Relaxed point defects in BeZnTe2 (I-42d)

Each is one defect in a periodic cell, named by the atoms that it adds and removes. Nearby atoms may have rearranged, and its site needn't be the most stable one. Unless it was free, the lattice is the bulk crystal's, which may come from another functional.

One interstitial H atom (Be8HTe16Zn8), relaxed in r2SCAN+rVV10 with the lattice free:
33
Lattice="5.9133 5.8853 -0.0052 5.8769 -5.8492 -0.0559 0.1148 17.5515 -11.5906" pbc="T T T"
Zn 8.916 14.586 -11.615
Be 6.014 17.533 -11.554
Zn 8.928 20.434 -11.594
Be 6.026 23.396 -11.585
Te 7.257 13.157 -10.152
Te 10.624 16.015 -10.239
Te 4.603 16.085 -10.16
Te 7.44 18.897 -10.093
Be 6.055 8.646 -8.775
Zn 8.877 11.68 -8.705
Be 5.892 14.612 -8.717
Zn 3.266 11.387 -8.414
Te 4.477 7.45 -7.334
H 4.292 10.381 -7.284
Te 1.298 10.073 -7.202
Te 7.376 10.103 -7.247
Te 4.469 13.367 -7.182
Be 3.536 9.513 -6.494
Be 8.864 8.82 -5.805
Zn 5.838 5.883 -5.735
Zn 5.985 11.777 -5.7
Te 7.541 7.322 -4.353
Te 4.243 4.378 -4.298
Te 1.689 7.343 -4.288
Te 4.303 10.259 -4.302
Zn 5.908 2.866 -2.911
Be 2.906 5.843 -2.851
Be 8.86 5.849 -2.899
Zn 5.916 8.759 -2.878
Te 7.324 -1.347 -1.455
Te 10.304 1.303 -1.483
Te 7.367 4.53 -1.458
Te 4.409 1.287 -1.425
